Relaxed structures: F-43m BeTe(110) on R3m BaTiO3(11-20)

3 cells of BeTe(110) on 3 of BaTiO3(11-20), with [1-1-2] along [0001]; the film is strained by +0.4% and +0.2% in the plane and +0.0% along its normal. The learned potential PET-MAD placed the film on the substrate, for up to three pairs of terminations. DFT then relaxed up to 6 Å on each side of the interface, with the rest of the substrate held and the rest of the film rigid, and the same atoms of each slab alone.

The interface (21 Ba, 30 Be, 63 O, 30 Te and 21 Ti atoms), relaxed in r2SCAN+rVV10:
165
Lattice="4.0169 5.6645 0 -7.9878 5.6645 0 0 0 53.76" pbc="T T F"
O -2.026 4.232 7.276
O 1.975 4.232 7.276
O -2.011 9.896 7.276
Ba -4.006 5.642 8.308
Ba -0.004 5.642 8.308
Ba 3.998 5.642 8.308
O -0.041 2.667 8.451
Ti -1.997 3.031 8.531
Ti 2.004 3.031 8.531
O -4.027 8.331 8.451
O -0.026 8.331 8.451
Ti -1.982 8.695 8.531
O -6.03 6.909 9.792
O -2.029 6.909 9.792
O 1.973 6.909 9.792
O -2.031 4.158 9.942
O 1.97 4.158 9.942
O -2.016 9.822 9.942
Ti -5.93 5.744 11.25
Ti -1.928 5.744 11.25
Ti 2.073 5.744 11.25
Ba 0.005 2.823 11.306
O -4.062 5.613 11.253
O -0.061 5.613 11.253
O 3.941 5.613 11.253
Ba -3.982 8.488 11.306
Ba 0.02 8.488 11.306
O -2.033 4.17 12.706
O 1.969 4.17 12.706
O -6.026 7.002 12.671
O -2.025 7.002 12.671
O 1.977 7.002 12.671
O -2.017 9.834 12.706
O -0.06 2.771 14.102
Ti -1.955 2.886 14.102
Ti 2.047 2.886 14.102
Ba -3.989 5.661 14.102
Ba 0.013 5.661 14.102
Ba 4.014 5.661 14.102
O -4.047 8.436 14.102
O -0.045 8.436 14.102
Ti -1.939 8.551 14.102
O -2.033 4.17 15.498
O 1.969 4.17 15.498
O -6.026 7.002 15.533
O -2.025 7.002 15.533
O 1.977 7.002 15.533
O -2.017 9.834 15.498
Ba 0.005 2.829 16.929
O -4.054 5.604 16.929
O -0.053 5.604 16.929
O 3.949 5.604 16.929
Ti -5.949 5.718 16.929
Ti -1.947 5.719 16.929
Ti 2.054 5.719 16.929
Ba -3.981 8.493 16.929
Ba 0.02 8.493 16.929
O -6.026 7.002 18.324
O -2.025 7.002 18.324
O 1.977 7.002 18.324
O -2.033 4.17 18.36
O 1.969 4.17 18.36
O -2.017 9.834 18.36
O -0.06 2.771 19.755
Ti -1.955 2.886 19.755
Ti 2.047 2.886 19.755
Ba -3.989 5.661 19.755
Ba 0.013 5.661 19.755
Ba 4.014 5.661 19.755
O -4.047 8.436 19.755
O -0.045 8.436 19.755
Ti -1.939 8.551 19.755
O -2.019 9.865 21.11
O -2.032 4.122 21.159
O 1.969 4.186 21.167
O -6.038 7.038 21.217
O -2.016 7.001 21.217
O 1.965 6.984 21.174
Ti 2.045 5.673 22.492
Ba -3.947 8.46 22.548
Ba -0.011 2.811 22.562
O -4.067 5.626 22.607
O -0.036 5.573 22.595
O 3.894 5.621 22.579
Ti -5.917 5.682 22.618
Ba -0.002 8.492 22.579
Ti -1.914 5.713 22.678
O -2.048 9.832 23.83
O 1.93 7.033 23.948
O -1.971 6.937 24.03
O -2.061 4.229 24.113
O 1.937 4.237 24.055
O -6.043 6.934 24.107
O -4.042 8.399 25.236
Ti -1.975 2.64 25.278
O -0.099 2.737 25.335
Ti -5.917 8.559 25.272
O -0.08 8.502 25.35
Ti -1.931 8.761 25.418
Ba 3.944 5.63 25.453
Ba -3.904 5.66 25.527
Ba 0.01 5.6 25.581
O -5.963 4.482 26.433
O 1.772 7.102 26.682
O 2.079 3.696 26.904
Be -2.016 1.659 28.184
Be -5.146 9.382 28.239
Te -1.637 4.112 28.314
Te -2.981 7.787 28.268
Te -0.137 0.265 28.672
Be -3.317 5.582 29.021
Te 0.425 6.88 30.254
Be -1.604 8.207 30.337
Te 1.717 3.101 30.382
Be -0.24 4.545 30.389
Te -4.994 4.923 30.497
Be -6.912 6.429 30.585
Be -2.317 1.666 32.335
Te -1.6 4.022 32.366
Be -3.585 5.421 32.432
Te -2.943 7.788 32.361
Be -4.941 9.228 32.375
Te -0.32 0.253 32.466
Te 1.714 3.078 34.378
Be -0.281 4.498 34.38
Te -4.95 4.966 34.378
Be -6.945 6.386 34.38
Te 0.391 6.854 34.378
Be -1.604 8.274 34.38
Te -0.294 0.245 36.373
Be -2.289 1.666 36.376
Te -1.617 4.022 36.373
Be -3.613 5.442 36.376
Te -2.941 7.798 36.373
Be -4.936 9.219 36.376
Te 1.714 3.078 38.369
Be -0.281 4.498 38.371
Te -4.95 4.966 38.369
Be -6.945 6.386 38.371
Te 0.391 6.854 38.369
Be -1.604 8.274 38.371
Te -0.294 0.245 40.365
Be -2.289 1.666 40.367
Te -1.617 4.022 40.365
Be -3.613 5.442 40.367
Te -2.941 7.798 40.365
Be -4.936 9.219 40.367
Be -0.27 4.499 42.334
Be -6.934 6.387 42.334
Be -1.594 8.275 42.334
Te 1.723 3.081 42.359
Te -4.941 4.969 42.359
Te 0.4 6.857 42.359
Te -0.294 0.245 44.325
Te -1.618 4.021 44.325
Te -2.941 7.797 44.325
Be -2.296 1.659 44.4
Be -3.619 5.436 44.4
Be -4.943 9.212 44.4
Be 0.11 4.636 45.84
Be -6.554 6.524 45.84
Be -1.214 8.412 45.84
Te 1.818 3.115 46.473
Te -4.846 5.003 46.473
Te 0.494 6.891 46.473

The strained slab of F-43m BeTe(110) alone (30 Be and 30 Te atoms), relaxed in r2SCAN+rVV10:
60
Lattice="4.0169 5.6645 0 -7.9878 5.6645 0 0 0 32" pbc="T T F"
Te -0.22 0.247 6.898
Te -1.543 4.025 6.9
Te -2.867 7.798 6.9
Be -1.928 1.769 7.535
Be -3.254 5.542 7.536
Be -4.577 9.319 7.535
Te 1.681 3.048 9.048
Be -0.321 4.466 8.971
Te -4.984 4.936 9.049
Be -6.986 6.353 8.97
Te 0.359 6.825 9.048
Be -1.644 8.242 8.97
Be -2.312 1.641 11.037
Te -1.64 4 11.014
Be -3.638 5.418 11.036
Te 3.702 5.886 11.014
Te -2.963 7.776 11.013
Be -4.961 9.193 11.036
Te 1.68 3.053 13.006
Be -0.315 4.473 13.008
Te -4.984 4.941 13.006
Be -6.979 6.361 13.008
Te 0.357 6.829 13.006
Be -1.639 8.249 13.008
Te -1.652 3.997 15.002
Be -3.647 5.417 15.004
Te 3.689 5.885 15.002
Be 1.694 7.305 15.004
Te -2.975 7.773 15.002
Be -4.971 9.194 15.004
Te 1.68 3.053 16.998
Be -0.315 4.473 17
Te -4.984 4.941 16.998
Be -6.979 6.361 17
Te 0.357 6.829 16.998
Be -1.639 8.249 17
Te -1.652 3.997 18.994
Be -3.647 5.417 18.996
Te 3.689 5.885 18.994
Be 1.694 7.305 18.996
Te -2.975 7.773 18.994
Be -4.971 9.194 18.996
Te 1.689 3.056 20.988
Be -0.305 4.474 20.963
Te -4.975 4.944 20.988
Be -6.969 6.362 20.963
Te 0.366 6.832 20.988
Be -1.628 8.25 20.963
Te -1.652 3.996 22.953
Be -3.654 5.411 23.029
Te 3.689 5.884 22.953
Be 1.687 7.299 23.029
Te -2.976 7.772 22.953
Be -4.977 9.187 23.029
Be 0.076 4.611 24.469
Be -6.589 6.499 24.469
Be -1.248 8.387 24.469
Te 1.784 3.09 25.102
Te -4.88 4.978 25.102
Te 0.46 6.866 25.102
